Relaxed structures: Mo0.5W0.5Te2 on ZrNCl

In the stack, the two sheets are strained by up to about 3% to share a cell.

The stack (Cl26Mo6N26Te24W6Zr26), relaxed in r2SCAN+rVV10:
114
Lattice="12.6422 0 0 6.3211 10.9485 0 0 0 27.4582" pbc="T T F"
Cl 1.945 0.561 6.923
Cl 11.184 1.404 6.923
Cl 7.781 2.247 6.923
Cl 4.377 3.086 6.923
Cl 13.615 3.93 6.922
Cl 10.212 4.771 6.922
Cl 6.805 5.615 6.923
Cl 16.046 6.458 6.922
Cl 12.642 7.299 6.922
Cl 9.239 8.141 6.922
Cl 5.835 8.984 6.923
Cl 15.073 9.826 6.922
Cl 11.668 10.668 6.922
Zr 0 0 8.755
Zr 9.239 0.841 8.757
Zr 5.835 1.685 8.758
Zr 2.43 2.527 8.758
Zr 11.669 3.369 8.758
Zr 8.266 4.211 8.758
Zr 4.862 5.052 8.758
Zr 14.101 5.896 8.759
Zr 10.698 6.737 8.758
Zr 7.294 7.58 8.757
Zr 16.531 8.421 8.758
Zr 13.128 9.264 8.758
Zr 9.726 10.107 8.757
N 7.293 0.281 9.249
N 3.89 1.124 9.249
N 13.127 1.966 9.249
N 9.724 2.807 9.25
N 6.321 3.65 9.249
N 2.918 4.492 9.249
N 12.156 5.334 9.249
N 8.753 6.175 9.249
N 5.349 7.018 9.249
N 14.586 7.861 9.249
N 11.184 8.702 9.249
N 7.781 9.546 9.248
N 17.018 10.386 9.249
N 12.641 0 10.979
N 9.237 0.841 10.982
N 5.836 1.686 10.983
N 2.43 2.529 10.982
N 11.668 3.37 10.983
N 8.266 4.21 10.983
N 4.863 5.051 10.983
N 14.101 5.896 10.984
N 10.699 6.737 10.983
N 7.296 7.579 10.98
N 16.531 8.42 10.982
N 13.128 9.264 10.983
N 9.727 10.108 10.981
Zr 7.293 0.28 11.475
Zr 3.89 1.124 11.473
Zr 13.127 1.965 11.472
Zr 9.724 2.806 11.475
Zr 6.321 3.649 11.475
Zr 2.917 4.493 11.476
Zr 12.156 5.334 11.476
Zr 8.754 6.176 11.473
Zr 5.35 7.017 11.471
Zr 14.587 7.86 11.475
Zr 11.183 8.703 11.473
Zr 7.78 9.546 11.468
Zr 17.018 10.386 11.471
Cl 1.937 0.566 13.296
Cl 11.178 1.397 13.302
Cl 7.78 2.244 13.317
Cl 4.374 3.091 13.314
Cl 13.608 3.93 13.314
Cl 10.213 4.773 13.314
Cl 6.816 5.616 13.309
Cl 16.051 6.453 13.312
Cl 12.644 7.301 13.315
Cl 9.244 8.149 13.302
Cl 5.838 8.979 13.292
Cl 15.074 9.818 13.311
Cl 11.666 10.674 13.31
Te 2.423 0.165 16.913
Te 8.74 0.175 16.903
Te 5.578 1.992 16.895
Te 11.905 2 16.905
Te 2.421 3.82 16.902
Te 8.738 3.821 16.9
Te 5.569 5.645 16.9
Te 11.899 5.643 16.896
Te 8.735 7.463 16.91
Te 15.056 7.473 16.902
Te 5.573 9.298 16.911
Te 11.897 9.288 16.898
Mo 0.306 0.172 18.666
Mo 6.625 0.17 18.659
W 3.479 1.996 18.662
W 9.798 1.997 18.661
Mo 6.625 3.819 18.658
Mo 12.95 3.822 18.662
W 3.473 5.646 18.662
W 9.798 5.641 18.661
Mo 6.623 7.467 18.665
Mo 12.946 7.468 18.661
W 9.8 9.289 18.664
W 16.114 9.296 18.663
Te 2.421 0.17 20.42
Te 8.738 0.172 20.418
Te 5.578 1.995 20.421
Te 11.898 1.997 20.424
Te 2.419 3.82 20.419
Te 8.738 3.819 20.417
Te 5.576 5.642 20.422
Te 11.898 5.644 20.422
Te 8.739 7.467 20.42
Te 15.059 7.47 20.419
Te 5.575 9.294 20.425
Te 11.899 9.294 20.422
